Relaxed structures from a DFT study of these cases:
- HfCl4 adsorbed on a full inhibitor layer of pivalic acid (bound by tBuCOOH → C5H9O2* + ½ H2; 3.8 per nm²) on bare Ru(0001)
- the reaction HfCl4 → HfCl3* + Cl* at a full inhibitor layer of pivalic acid (bound by tBuCOOH → C5H9O2* + ½ H2; 3.8 per nm²) on bare Ru(0001)
- the reaction [C5H9O2]* + HfCl4 → Cl* + [C5H9O2]HfCl3* at a full inhibitor layer of pivalic acid (bound by tBuCOOH → C5H9O2* + ½ H2; 3.8 per nm²) on bare Ru(0001)
- HfCl4 adsorbed on a full inhibitor layer of pivalic acid (bound by tBuCOOH → C5H9O2* + ½ H2; 3.8 per nm²), less one molecule per cell, on bare Ru(0001)
- the reaction HfCl4 → HfCl3* + Cl* at a full inhibitor layer of pivalic acid (bound by tBuCOOH → C5H9O2* + ½ H2; 3.8 per nm²), less one molecule per cell, on bare Ru(0001)
- the reaction HfCl4 → HfCl4* (between the inhibitors) at a full inhibitor layer of pivalic acid (bound by tBuCOOH → C5H9O2* + ½ H2; 3.8 per nm²), less one molecule per cell, on bare Ru(0001)
- the reaction [C5H9O2]* + HfCl4 → Cl* + [C5H9O2]HfCl3* at a full inhibitor layer of pivalic acid (bound by tBuCOOH → C5H9O2* + ½ H2; 3.8 per nm²), less one molecule per cell, on bare Ru(0001)

They can include metastable forms and reference structures, such as a clean host or a free molecule. Learned potentials proposed many of the starting structures, and made any amorphous part.

A slab (C30Cl4H54HfO12Ru100), relaxed in r2SCAN+rVV10 with the first 50 atoms held:
201
Lattice="13.485 0 0 -6.7425 11.6784 0 0 0 30" pbc="T T F"
Ru 0 1.557 6
Ru 2.697 1.557 6
Ru 5.394 1.557 6
Ru 8.091 1.557 6
Ru 10.788 1.557 6
Ru -1.349 3.893 6
Ru 1.348 3.893 6
Ru 4.045 3.893 6
Ru 6.742 3.893 6
Ru 9.439 3.893 6
Ru -2.697 6.229 6
Ru 0 6.229 6
Ru 2.697 6.229 6
Ru 5.394 6.229 6
Ru 8.091 6.229 6
Ru -4.046 8.564 6
Ru -1.349 8.564 6
Ru 1.348 8.564 6
Ru 4.045 8.564 6
Ru 6.742 8.564 6
Ru -5.394 10.9 6
Ru -2.697 10.9 6
Ru 0 10.9 6
Ru 2.697 10.9 6
Ru 5.394 10.9 6
Ru 1.348 0.779 8.126
Ru 4.045 0.779 8.126
Ru 6.742 0.779 8.126
Ru 9.439 0.779 8.126
Ru 12.136 0.779 8.126
Ru 0 3.114 8.126
Ru 2.697 3.114 8.126
Ru 5.394 3.114 8.126
Ru 8.091 3.114 8.126
Ru 10.788 3.114 8.126
Ru -1.349 5.45 8.126
Ru 1.348 5.45 8.126
Ru 4.045 5.45 8.126
Ru 6.742 5.45 8.126
Ru 9.439 5.45 8.126
Ru -2.697 7.786 8.126
Ru 0 7.786 8.126
Ru 2.697 7.786 8.126
Ru 5.394 7.786 8.126
Ru 8.091 7.786 8.126
Ru -4.046 10.121 8.126
Ru -1.349 10.121 8.126
Ru 1.348 10.121 8.126
Ru 4.045 10.121 8.126
Ru 6.742 10.121 8.126
Ru 0.002 1.556 10.248
Ru -1.358 3.89 10.246
Ru 1.365 3.895 10.249
Ru -2.704 6.235 10.248
Ru -0.004 6.235 10.231
Ru 5.391 6.221 10.23
Ru 4.044 8.558 10.234
Ru 5.395 10.898 10.244
Ru 2.699 1.558 10.254
Ru 5.402 1.568 10.267
Ru 8.082 1.555 10.254
Ru 10.786 1.559 10.255
Ru 4.051 3.913 10.26
Ru 6.741 3.898 10.262
Ru 9.443 3.888 10.257
Ru 2.697 6.228 10.285
Ru 8.09 6.236 10.25
Ru -4.044 8.566 10.273
Ru -1.353 8.567 10.259
Ru 1.353 8.561 10.272
Ru 6.747 8.557 10.263
Ru -5.389 10.894 10.257
Ru -2.699 10.895 10.261
Ru 0 10.907 10.267
Ru 2.693 10.902 10.257
Ru 1.35 0.751 12.29
Ru 4.048 0.784 12.263
Ru 6.71 0.812 12.343
Ru 9.422 0.781 12.288
Ru 12.141 0.768 12.28
Ru 0.015 3.128 12.256
Ru 2.734 3.114 12.321
Ru 8.102 3.143 12.271
Ru 10.795 3.095 12.329
Ru -1.357 5.442 12.27
Ru 9.432 5.403 12.26
Ru 4.057 5.455 12.336
Ru 6.741 5.453 12.282
Ru -2.71 7.757 12.321
Ru 0.011 7.757 12.276
Ru 5.378 7.762 12.313
Ru 8.1 7.757 12.333
Ru -4.05 10.136 12.332
Ru -1.341 10.11 12.303
Ru 1.313 10.126 12.317
Ru 4.052 10.106 12.273
Ru 6.741 10.109 12.265
Ru 5.441 3.156 12.354
Ru 1.344 5.467 12.357
Ru 2.719 7.777 12.364
Cl 4.124 8.723 14.235
H 9.393 0.355 14.345
O 1.313 0.484 14.329
Cl -0.047 4.643 14.251
O 12.035 0.833 14.353
O 6.342 0.907 14.434
O 10.996 2.822 14.418
O -2.934 7.382 14.382
O 8.317 7.44 14.415
O -1.187 9.947 14.358
O 1.056 10.04 14.387
O -4.176 10.313 14.438
O 5.721 3.05 14.472
Cl 2.795 2.85 14.68
C 11.279 1.683 14.901
H 8.654 1.901 14.946
Hf 2.558 5.255 14.887
C -4.05 7.101 14.912
H 0.926 7.538 14.915
C -0.067 9.787 14.92
C 5.938 1.944 15.043
H -0.838 7.335 15.041
C -4.935 11.183 14.958
H 8.63 4.493 15.068
C 9.134 0.97 15.244
H 6.141 10.449 15.335
H -2.449 4.87 15.57
C 0.07 7.57 15.598
H 7.224 9.07 15.624
H 7.371 5.575 15.674
H 8.436 0.326 15.757
C 8.341 5.137 15.909
O 4.421 5.618 15.885
H 4.154 10.789 15.945
C 6.836 9.999 16.045
C 10.418 1.216 16.056
H -2.048 11.547 16.139
C 9.417 6.205 16.162
O 2.779 6.994 16.201
C -0.045 8.983 16.208
H 0.035 1.099 16.344
H 3.549 1.202 16.323
H -2.188 8.903 16.347
C -2.708 5.552 16.377
H 0.215 6.824 16.382
C -5.49 10.968 16.359
C 5.634 1.795 16.546
H -1.933 6.305 16.468
H 2.07 9.321 16.538
C 3.886 6.532 16.61
C 4.489 0.792 16.68
H 9.803 3.176 16.733
C 4.082 11.58 16.688
H 8.234 4.51 16.797
H -4.004 9.477 16.797
H 4.275 3.46 16.855
H 7.079 0.235 16.958
C 0.762 0.596 16.977
H 5.975 3.886 16.982
Cl 1.521 4.48 17.022
H 6.389 7.291 17
C -1.335 9.055 17.003
H 6.296 9.772 16.965
H 1.588 1.29 17.141
C 10.273 2.284 17.129
C 1.142 9.287 17.1
C 5.244 3.11 17.195
H 5.027 11.658 17.219
C 6.818 1.225 17.319
H 7.689 1.874 17.264
H -2.728 4.989 17.311
H 8.258 7.677 17.29
C -4.536 10.269 17.309
C 9.094 7.003 17.426
H 4.364 9.057 17.389
H 3.31 11.299 17.408
H 11.258 2.559 17.516
H -1.443 10.013 17.511
H 1.006 10.228 17.637
H 4.375 0.568 17.742
H -3.528 7.585 17.743
H -3.814 10.956 17.738
H 6.266 5.721 17.787
H -1.323 8.273 17.765
H 1.22 8.491 17.841
C 5.988 6.769 17.867
C 4.484 6.953 17.93
H 0.312 0.387 17.951
H 9.681 1.905 17.964
H -5.106 9.831 18.131
H 8.848 6.302 18.227
C 4.152 8.411 18.239
H 5.187 2.961 18.277
H 6.528 1.132 18.369
H 3.107 8.537 18.507
H 4.091 4.999 18.833
H 6.448 7.182 18.766
C 3.877 6.051 19.019
H 2.796 6.172 19.076
H 4.762 8.741 19.083
H 4.319 6.337 19.977

A slab (C30Cl4H54HfO12Ru100), relaxed in r2SCAN+rVV10 with the first 50 atoms held:
201
Lattice="13.485 0 0 -6.7425 11.6784 0 0 0 30" pbc="T T F"
Ru 0 1.557 6
Ru 2.697 1.557 6
Ru 5.394 1.557 6
Ru 8.091 1.557 6
Ru 10.788 1.557 6
Ru -1.349 3.893 6
Ru 1.348 3.893 6
Ru 4.045 3.893 6
Ru 6.742 3.893 6
Ru 9.439 3.893 6
Ru -2.697 6.229 6
Ru 0 6.229 6
Ru 2.697 6.229 6
Ru 5.394 6.229 6
Ru 8.091 6.229 6
Ru -4.046 8.564 6
Ru -1.349 8.564 6
Ru 1.348 8.564 6
Ru 4.045 8.564 6
Ru 6.742 8.564 6
Ru -5.394 10.9 6
Ru -2.697 10.9 6
Ru 0 10.9 6
Ru 2.697 10.9 6
Ru 5.394 10.9 6
Ru 1.348 0.779 8.126
Ru 4.045 0.779 8.126
Ru 6.742 0.779 8.126
Ru 9.439 0.779 8.126
Ru 12.136 0.779 8.126
Ru 0 3.114 8.126
Ru 2.697 3.114 8.126
Ru 5.394 3.114 8.126
Ru 8.091 3.114 8.126
Ru 10.788 3.114 8.126
Ru -1.349 5.45 8.126
Ru 1.348 5.45 8.126
Ru 4.045 5.45 8.126
Ru 6.742 5.45 8.126
Ru 9.439 5.45 8.126
Ru -2.697 7.786 8.126
Ru 0 7.786 8.126
Ru 2.697 7.786 8.126
Ru 5.394 7.786 8.126
Ru 8.091 7.786 8.126
Ru -4.046 10.121 8.126
Ru -1.349 10.121 8.126
Ru 1.348 10.121 8.126
Ru 4.045 10.121 8.126
Ru 6.742 10.121 8.126
Ru 8.098 1.561 10.245
Ru -1.36 3.895 10.245
Ru 1.36 3.89 10.246
Ru 6.751 3.902 10.244
Ru -2.708 6.237 10.245
Ru -0.009 6.24 10.228
Ru 5.388 6.21 10.23
Ru 4.034 8.554 10.242
Ru 2.698 10.901 10.243
Ru 5.393 10.9 10.244
Ru 0.002 1.559 10.26
Ru 2.706 1.553 10.281
Ru 5.392 1.563 10.258
Ru 10.784 1.555 10.259
Ru 4.037 3.909 10.256
Ru 9.442 3.888 10.258
Ru 2.698 6.225 10.282
Ru 8.087 6.235 10.256
Ru -4.044 8.571 10.271
Ru -1.351 8.575 10.26
Ru 1.351 8.565 10.253
Ru 6.749 8.551 10.253
Ru -5.39 10.896 10.272
Ru -2.699 10.9 10.282
Ru -0.005 10.897 10.258
Ru 1.341 0.753 12.306
Ru 6.775 0.803 12.265
Ru 9.42 0.788 12.269
Ru 12.125 0.77 12.304
Ru -0.002 3.135 12.262
Ru 2.703 3.135 12.339
Ru 5.425 3.144 12.287
Ru 8.101 3.115 12.28
Ru 10.789 3.078 12.341
Ru 6.743 5.446 12.282
Ru 9.425 5.406 12.268
Ru -1.361 5.46 12.267
Ru 1.339 5.481 12.345
Ru 4.036 5.492 12.338
Ru -2.706 7.771 12.32
Ru 0.025 7.781 12.273
Ru 2.675 7.757 12.32
Ru 5.375 7.756 12.304
Ru 8.118 7.757 12.332
Ru -4.05 10.141 12.332
Ru -1.318 10.112 12.335
Ru 4.045 10.087 12.281
Ru 6.706 10.087 12.277
Ru 1.344 10.15 12.306
Ru 4.114 0.81 12.353
Cl 5.303 9.259 14.211
O 1.3 0.485 14.34
O 5.552 3.025 14.319
Cl -0.135 4.781 14.277
O 11.936 0.76 14.395
O 11.072 2.824 14.414
O -2.886 7.541 14.393
O 8.355 7.578 14.416
O -1.055 9.955 14.434
O -4.17 10.325 14.399
O 1.143 10.383 14.361
O 4.629 0.99 14.474
Cl 2.545 2.996 14.724
Hf 2.431 5.398 14.918
C -4.005 7.323 14.945
H 1.068 7.682 14.879
C 0.094 9.963 14.95
C 11.391 1.735 14.984
C 5.189 2.009 14.982
H 9.687 4.703 15.014
C -4.848 11.235 14.956
H 7.998 5.19 15.313
H -0.651 7.542 15.302
H 9.091 0.694 15.659
H 9.074 2.46 15.666
C 0.339 7.771 15.703
C 8.996 5.13 15.751
H 7.382 3.104 15.97
O 3.15 7.102 16.001
H 7.119 0.563 16.089
O 4.253 5.246 16.118
H 7.537 9.197 16.141
C 9.388 1.584 16.223
H -1.922 5.919 16.193
C 9.468 6.506 16.234
H 2.517 9.456 16.161
H 6.367 10.513 16.169
C 0.353 9.213 16.252
C 10.904 1.583 16.422
H 4.33 11.1 16.441
H 0.339 1.169 16.489
C 5.587 2.038 16.464
H 6.088 4.133 16.541
H 0.573 7.065 16.498
C -5.073 11.152 16.455
H -1.185 11.575 16.537
H 8.963 4.452 16.605
C 7.28 10.14 16.618
C 6.254 0.701 16.735
C 6.571 3.174 16.68
C 3.949 6.352 16.667
H 11.121 3.71 16.777
H 7.481 7.12 16.812
H -3.646 9.584 16.761
C 1.693 9.618 16.85
H 1.97 1.596 16.916
C -2.644 6.373 16.871
H -1.714 9.252 16.874
H -2.954 11.183 16.924
C 1.222 0.819 17.019
C 11.255 0.269 17.102
Cl 1.324 4.774 17.066
C -3.836 10.588 17.135
H 1.67 10.673 17.129
H 8.886 1.567 17.191
H 3.859 3.132 17.238
H -2.263 7.34 17.183
H 5.76 8.222 17.2
C 11.361 2.771 17.266
C 8.468 7.02 17.259
C -0.726 9.282 17.323
H 12.281 0.239 17.448
H 3.735 1.372 17.382
C 4.413 2.214 17.424
H -1.045 2.748 17.434
H 6.981 3.118 17.694
H 8.765 7.979 17.681
H 4.198 8.889 17.66
H 7.104 9.97 17.684
H 6.585 0.652 17.776
H -2.722 5.741 17.758
H 1.873 9.039 17.755
C 4.968 8.174 17.945
H -0.64 10.175 17.936
H 10.61 0.157 17.979
H 6.307 5.715 17.985
H -0.611 8.419 17.983
H 0.983 0.711 18.081
H 8.409 6.298 18.077
C 4.396 6.757 18.053
H 10.863 2.742 18.239
H -3.986 10.543 18.217
H 4.818 2.258 18.44
C 5.422 5.779 18.611
H 2.343 7.322 18.575
H 4.996 4.78 18.697
H 5.385 8.47 18.91
C 3.178 6.766 18.994
H 2.836 5.754 19.204
H 5.727 6.113 19.605
H 3.483 7.24 19.931

A slab (C30H54O12Ru100), relaxed in r2SCAN+rVV10 with the first 50 atoms held:
196
Lattice="13.485 0 0 -6.7425 11.6784 0 0 0 25" pbc="T T F"
Ru 0 1.557 6
Ru 2.697 1.557 6
Ru 5.394 1.557 6
Ru 8.091 1.557 6
Ru 10.788 1.557 6
Ru -1.349 3.893 6
Ru 1.348 3.893 6
Ru 4.045 3.893 6
Ru 6.742 3.893 6
Ru 9.439 3.893 6
Ru -2.697 6.229 6
Ru 0 6.229 6
Ru 2.697 6.229 6
Ru 5.394 6.229 6
Ru 8.091 6.229 6
Ru -4.046 8.564 6
Ru -1.349 8.564 6
Ru 1.348 8.564 6
Ru 4.045 8.564 6
Ru 6.742 8.564 6
Ru -5.394 10.9 6
Ru -2.697 10.9 6
Ru 0 10.9 6
Ru 2.697 10.9 6
Ru 5.394 10.9 6
Ru 1.348 0.779 8.126
Ru 4.045 0.779 8.126
Ru 6.742 0.779 8.126
Ru 9.439 0.779 8.126
Ru 12.136 0.779 8.126
Ru 0 3.114 8.126
Ru 2.697 3.114 8.126
Ru 5.394 3.114 8.126
Ru 8.091 3.114 8.126
Ru 10.788 3.114 8.126
Ru -1.349 5.45 8.126
Ru 1.348 5.45 8.126
Ru 4.045 5.45 8.126
Ru 6.742 5.45 8.126
Ru 9.439 5.45 8.126
Ru -2.697 7.786 8.126
Ru 0 7.786 8.126
Ru 2.697 7.786 8.126
Ru 5.394 7.786 8.126
Ru 8.091 7.786 8.126
Ru -4.046 10.121 8.126
Ru -1.349 10.121 8.126
Ru 1.348 10.121 8.126
Ru 4.045 10.121 8.126
Ru 6.742 10.121 8.126
Ru -0.004 1.556 10.248
Ru 8.083 1.553 10.243
Ru 10.788 1.552 10.238
Ru 6.74 3.901 10.249
Ru -2.691 6.234 10.245
Ru 2.692 1.565 10.257
Ru 5.398 1.561 10.259
Ru -1.346 3.898 10.256
Ru 1.347 3.885 10.266
Ru 4.033 3.898 10.259
Ru 9.446 3.892 10.253
Ru 0.003 6.222 10.253
Ru 2.695 6.226 10.259
Ru 5.386 6.231 10.253
Ru 8.088 6.242 10.251
Ru -4.041 8.569 10.27
Ru -1.347 8.571 10.253
Ru 1.353 8.572 10.263
Ru 4.047 8.565 10.253
Ru 6.743 8.567 10.268
Ru -5.395 10.899 10.265
Ru -2.696 10.895 10.259
Ru 0.005 10.902 10.273
Ru 2.701 10.893 10.265
Ru 5.396 10.892 10.26
Ru 1.347 0.776 12.33
Ru 4.036 0.804 12.264
Ru 6.714 0.814 12.323
Ru 9.442 0.785 12.29
Ru 12.114 0.777 12.293
Ru -0.014 3.122 12.326
Ru 2.687 3.109 12.297
Ru 5.406 3.128 12.295
Ru 8.109 3.146 12.26
Ru 10.805 3.117 12.296
Ru 1.329 5.449 12.297
Ru 6.781 5.436 12.27
Ru 9.446 5.397 12.26
Ru -1.333 5.454 12.292
Ru 4.029 5.458 12.334
Ru 0.024 7.729 12.271
Ru -2.69 7.767 12.309
Ru 2.673 7.79 12.285
Ru 5.394 7.769 12.343
Ru 8.124 7.775 12.324
Ru -1.319 10.107 12.329
Ru 1.35 10.116 12.342
Ru 4.062 10.106 12.295
Ru 6.704 10.121 12.289
Ru -4.053 10.159 12.333
O 11.995 2.218 13.961
H 9.55 0.673 14.256
O 1.311 0.568 14.408
O 6.429 0.994 14.407
O 5.662 3.1 14.355
O 4.09 5.638 14.432
O 5.469 7.406 14.409
O -2.847 7.516 14.371
O 8.401 7.456 14.399
O -1.083 9.873 14.409
O 1.154 10.051 14.436
O -4.145 10.409 14.417
H 9.134 2.423 14.654
C -3.95 7.172 14.89
C 5.931 2.018 14.954
H 8.779 4.582 14.951
C 4.714 6.577 15.003
C 0.042 9.741 14.967
C -4.876 11.27 14.991
C 9.417 1.448 15.056
H -0.219 7.165 15.092
H 4.755 11.308 15.074
C 11.827 2.309 15.294
H -2.292 5.049 15.27
H 1.49 7.572 15.256
H 8.584 1.043 15.631
H 6.403 10.174 15.597
H 7.533 5.584 15.69
H 3.518 1.323 15.843
C 8.522 5.16 15.848
C 0.536 7.559 15.783
C 10.685 1.47 15.904
H 3.709 3.073 15.936
H 3.127 8.454 15.875
H 7.647 8.989 15.916
C 11.143 0.018 16.035
O -0.924 2.993 15.963
C 9.577 6.237 16.107
C -2.54 5.572 16.198
H 4.772 8.956 16.215
H -1.979 8.481 16.274
C 0.116 8.958 16.284
C 7.186 9.896 16.302
H 3.545 11.092 16.339
C 5.519 1.957 16.416
C 3.995 2.13 16.403
H -1.751 6.291 16.392
C -5.248 11.009 16.448
H 0.165 1.056 16.549
H 2.554 5.805 16.477
C 4.473 6.84 16.491
C 3.977 8.289 16.534
H -1.26 11.483 16.463
H 0.606 6.87 16.627
H 6.017 4.037 16.656
H 8.489 4.481 16.698
H -3.616 9.639 16.706
H 6.538 7.364 16.762
H 1.986 9.963 16.782
H 5.181 11.586 16.782
H 6.995 0.516 17.03
C 5.91 0.629 17.029
H -2.535 4.842 17.007
C -1.222 8.808 16.979
C 0.921 0.558 17.142
C 3.456 5.871 17.081
H 9.914 3 17.249
C 6.163 3.101 17.187
H 3.875 4.869 17.158
C -4.077 10.461 17.241
H 1.695 1.294 17.345
C 10.353 2.005 17.298
H 7.234 2.928 17.311
C 5.774 6.801 17.288
C 1.119 9.54 17.278
H 6.727 9.692 17.272
H 3.622 2.11 17.429
C 9.275 6.953 17.43
H 8.366 7.546 17.387
H -1.542 9.737 17.442
H -3.324 11.228 17.42
H 6.135 5.789 17.461
H 3.687 8.544 17.554
H -3.39 7.603 17.725
H 9.636 1.334 17.779
H -1.121 8.062 17.773
H 11.252 2.062 17.91
H 0.647 10.316 17.879
H 1.457 8.756 17.958
H 0.486 0.257 18.099
H 5.561 0.573 18.064
H 3.184 6.2 18.088
H 5.714 3.18 18.18
H 9.149 6.196 18.209
H -4.428 10.097 18.211
H 5.61 7.267 18.264

A slab (C30Cl4H54HfO12Ru100), relaxed in r2SCAN+rVV10 with the first 50 atoms held:
201
Lattice="13.485 0 0 -6.7425 11.6784 0 0 0 30" pbc="T T F"
Ru 0 1.557 6
Ru 2.697 1.557 6
Ru 5.394 1.557 6
Ru 8.091 1.557 6
Ru 10.788 1.557 6
Ru -1.349 3.893 6
Ru 1.348 3.893 6
Ru 4.045 3.893 6
Ru 6.742 3.893 6
Ru 9.439 3.893 6
Ru -2.697 6.229 6
Ru 0 6.229 6
Ru 2.697 6.229 6
Ru 5.394 6.229 6
Ru 8.091 6.229 6
Ru -4.046 8.564 6
Ru -1.349 8.564 6
Ru 1.348 8.564 6
Ru 4.045 8.564 6
Ru 6.742 8.564 6
Ru -5.394 10.9 6
Ru -2.697 10.9 6
Ru 0 10.9 6
Ru 2.697 10.9 6
Ru 5.394 10.9 6
Ru 1.348 0.779 8.126
Ru 4.045 0.779 8.126
Ru 6.742 0.779 8.126
Ru 9.439 0.779 8.126
Ru 12.136 0.779 8.126
Ru 0 3.114 8.126
Ru 2.697 3.114 8.126
Ru 5.394 3.114 8.126
Ru 8.091 3.114 8.126
Ru 10.788 3.114 8.126
Ru -1.349 5.45 8.126
Ru 1.348 5.45 8.126
Ru 4.045 5.45 8.126
Ru 6.742 5.45 8.126
Ru 9.439 5.45 8.126
Ru -2.697 7.786 8.126
Ru 0 7.786 8.126
Ru 2.697 7.786 8.126
Ru 5.394 7.786 8.126
Ru 8.091 7.786 8.126
Ru -4.046 10.121 8.126
Ru -1.349 10.121 8.126
Ru 1.348 10.121 8.126
Ru 4.045 10.121 8.126
Ru 6.742 10.121 8.126
Ru 8.088 1.549 10.249
Ru -0.013 1.559 10.249
Ru 1.346 3.891 10.227
Ru 6.746 3.899 10.244
Ru -2.698 6.231 10.246
Ru -0.001 6.232 10.249
Ru 5.393 6.227 10.233
Ru 4.036 8.563 10.248
Ru 10.783 1.549 10.259
Ru 2.701 1.557 10.253
Ru 5.403 1.56 10.26
Ru -1.355 3.885 10.261
Ru 4.047 3.892 10.256
Ru 9.449 3.882 10.263
Ru 2.688 6.236 10.268
Ru 8.088 6.238 10.256
Ru -4.043 8.565 10.278
Ru -1.347 8.568 10.259
Ru 1.354 8.577 10.271
Ru 6.749 8.562 10.265
Ru -5.392 10.89 10.253
Ru -2.698 10.892 10.263
Ru 0.009 10.903 10.281
Ru 2.693 10.898 10.26
Ru 5.396 10.897 10.259
Ru 1.339 0.756 12.296
Ru 4.045 0.799 12.265
Ru 6.706 0.816 12.335
Ru 9.457 0.779 12.304
Ru 12.12 0.754 12.285
Ru 0.004 3.117 12.3
Ru 2.684 3.108 12.293
Ru 5.42 3.142 12.297
Ru 8.113 3.139 12.271
Ru 10.796 3.104 12.327
Ru -1.378 5.442 12.279
Ru 1.318 5.433 12.304
Ru 9.439 5.386 12.267
Ru 4.043 5.465 12.295
Ru 6.765 5.456 12.277
Ru 0.01 7.735 12.275
Ru -2.683 7.752 12.313
Ru 2.733 7.783 12.332
Ru 5.421 7.815 12.274
Ru -4.056 10.147 12.338
Ru -1.331 10.1 12.322
Ru 4.085 10.13 12.291
Ru 6.699 10.109 12.284
Ru 8.111 7.753 12.353
Ru 1.338 10.129 12.36
Cl 1.308 3.877 14.247
O 1.373 0.595 14.358
O 6.219 0.989 14.399
H 9.398 1.501 14.373
O 5.61 3.144 14.371
O 3.948 5.598 14.363
O 8.443 7.347 14.436
O -2.803 7.385 14.378
O 3.237 7.723 14.389
O -1.161 9.869 14.399
O -4.202 10.36 14.44
O 1.076 10.018 14.463
C 3.75 6.704 14.941
C -3.903 7.071 14.92
C 5.786 2.037 14.958
H 9.251 4.403 15.026
C -0.049 9.742 14.984
C -4.92 11.258 14.966
O 11.373 2.83 15.082
H 4.645 11.663 15.11
H -0.283 7.182 15.163
H 8.329 0.508 15.395
C 8.975 1.382 15.388
H 1.404 7.623 15.479
H 6.28 10.14 15.468
H 8.383 2.281 15.571
H 7.776 5.166 15.626
H -1.997 5.169 15.705
H 5.854 5.499 15.734
H 6.291 7.201 15.718
H 3.324 1.41 15.798
H 7.568 9.002 15.843
H 3.59 3.144 15.854
C 8.81 4.941 15.872
C 0.407 7.595 15.908
H 3.349 10.794 15.911
C 11.12 2.33 16.15
C 4.092 11.58 16.052
H -0.129 0.97 16.181
C 9.624 6.201 16.185
C 7.051 9.89 16.202
C 5.74 6.438 16.271
H -2.155 8.622 16.299
H 4.56 8.929 16.261
C -0.031 9.011 16.336
C 10.114 1.216 16.378
C 5.332 1.964 16.412
C 3.819 2.206 16.358
C 4.261 6.799 16.372
C -5.437 11.043 16.383
H -1.593 11.507 16.362
C -2.441 5.757 16.509
H 8.831 4.284 16.747
H -1.791 6.586 16.742
H 0.402 6.929 16.774
H 1.869 9.936 16.844
H 4.776 11.29 16.847
C 0.602 0.612 16.899
H 5.857 4.023 16.879
H 3.592 4.79 16.878
C 4.118 8.198 16.932
H -3.802 9.76 16.933
H 6.7 0.411 16.965
C 5.627 0.593 16.97
C -1.393 8.94 17.005
H 1.31 1.424 17.075
H 3.075 8.45 17.078
H 8.076 7.398 17.151
H 6.567 9.668 17.156
O 11.79 2.714 17.26
C 6.006 3.026 17.276
C 3.507 5.805 17.256
H 2.449 6.062 17.311
H 6.173 6.344 17.27
C 0.964 9.592 17.334
C -4.349 10.6 17.347
H 3.411 2.228 17.372
H 7.078 2.841 17.362
H -2.512 5.129 17.404
C 9.031 6.938 17.39
H -1.681 9.897 17.426
H -3.648 11.407 17.557
H -3.777 7.713 17.748
H 0.104 0.376 17.842
C 9.587 1.189 17.812
H -1.339 8.23 17.834
H 8.828 0.413 17.904
H 4.623 8.258 17.9
H 0.522 10.42 17.885
H 5.269 0.516 18
H 9.13 2.139 18.097
H 1.233 8.827 18.068
H 8.875 6.226 18.204
H 5.579 2.989 18.281
H 3.918 5.834 18.269
H -4.804 10.289 18.292
H 10.377 0.945 18.528
Hf -1.315 3.365 19.011
Cl 0.395 4.924 18.952
Cl 10.289 4.245 20.043
Cl -0.611 1.605 20.338
